Relaxed surfaces of ZnSGaAs (R3m)

Miller indices refer to the conventional cell with roughly a = 3.9 Å, c = 19.3 Å. A slab's termination, or an adsorbate's site, needn't be the most stable one. Unless it was free, the lattice is the bulk crystal's, which may come from another functional.

A (11-20) slab (7 As, 7 Ga, 7 S and 7 Zn atoms), relaxed in r2SCAN:
28
Lattice="6.7758 0 0 -2.2705 6.403 0 0 0 25.7069" pbc="T T F"
As 2.1 5.682 6.623
S 0.037 2.379 7.026
Ga 2.013 3.436 7.381
Zn 6.461 0.115 7.478
Ga 1.139 6.31 8.786
As 3.446 2.332 8.925
Zn -1.059 3.181 8.935
S -1.092 5.558 8.992
As 2.249 5.568 10.845
S 0.063 2.364 10.913
Ga 2.276 3.151 10.9
Zn -2.225 6.369 10.937
As 3.43 2.351 12.853
Zn -1.056 3.163 12.853
S -1.088 5.558 12.853
Ga 1.129 6.341 12.853
S 0.063 2.364 14.794
Ga 2.276 3.151 14.807
Zn -2.225 6.369 14.77
As 2.249 5.568 14.862
S -1.092 5.558 16.714
As 3.446 2.332 16.782
Zn -1.059 3.181 16.772
Ga 1.139 6.31 16.921
Zn 6.461 0.115 18.229
Ga 2.013 3.436 18.326
S 0.037 2.379 18.681
As 2.1 5.682 19.084

A (01-18) slab (7 As, 7 Ga, 7 S and 7 Zn atoms), relaxed in r2SCAN with the first 12 atoms held:
28
Lattice="3.9223 0 0 0 11.083 0 0 0 25.725" pbc="T T F"
As 1.961 1.336 10.897
Zn 0 5.512 10.926
S 1.961 6.895 10.922
Ga 0 11.025 10.885
Ga 1.961 8.248 12.842
Zn 1.961 2.736 12.883
S 0 4.119 12.88
As 0 9.643 12.855
S 1.961 1.343 14.837
Ga 0 5.472 14.799
As 1.961 6.867 14.812
Zn 0 11.043 14.84
As 1.961 7.165 6.65
S 1.961 1.301 7.018
Ga 0 5.977 7.314
Zn 0 0.255 7.554
Ga 1.961 2.736 8.887
As 0 4.145 8.892
Zn 1.961 8.189 8.859
S 0 9.59 9.031
S 0 9.623 16.749
Ga 1.961 2.669 16.837
As 0 4.082 16.802
Zn 1.961 8.222 16.84
Ga 0 0.22 18.274
Zn 0 5.967 18.317
S 1.961 7.053 18.829
As 1.961 1.373 18.965
